Relaxed structures from a DFT study of the gas-phase addition Nb((CH3)3CN)(N(CH3)2)3 + SiH4 → Nb((CH3)3CNH)(N(CH3)2)3(SiH3)

They can include metastable forms and fragments. Learned potentials proposed many of the starting structures.

A free molecule (10 C, 31 H, 4 N, 1 Nb and 1 Si atoms, singlet), relaxed in ωB97X-D3(BJ):
47
pbc="F F F"
Nb -0.546 -0.147 0.001
C 3.491 -1.32 -0.438
H 3.189 -1.828 0.489
H 3.46 -2.057 -1.257
H 4.534 -0.982 -0.326
C 2.553 -0.139 -0.741
C 3.031 0.567 -2.021
H 2.392 1.433 -2.246
H 4.071 0.918 -1.92
H 2.986 -0.122 -2.881
C 2.594 0.851 0.43
H 1.947 1.719 0.234
H 3.621 1.215 0.585
H 2.254 0.373 1.361
N 1.185 -0.651 -0.948
H 1.219 -1.341 -1.686
C -0.338 2.246 -1.797
H -1.245 2.733 -2.203
H -0.073 1.413 -2.462
H 0.484 2.988 -1.828
N -0.561 1.766 -0.447
C -0.924 2.811 0.485
H -0.138 3.589 0.542
H -1.066 2.4 1.495
H -1.869 3.306 0.191
C -3.2 -1.278 1.09
H -3.941 -0.862 1.799
H -2.464 -1.861 1.661
H -3.736 -1.973 0.417
N -2.548 -0.202 0.358
C -3.528 0.525 -0.434
H -3.05 1.345 -0.988
H -4.308 0.956 0.222
H -4.038 -0.13 -1.167
C -0.529 -0.192 3.008
H -1.141 -0.879 3.623
H -1.152 0.686 2.783
H 0.329 0.138 3.626
N -0.086 -0.833 1.787
C 0.676 -2.044 2.034
H 0.979 -2.506 1.085
H 0.077 -2.78 2.603
H 1.589 -1.829 2.624
Si -1.381 -1.773 -1.841
H -2.399 -2.788 -1.429
H -0.336 -2.538 -2.598
H -2.066 -0.924 -2.873
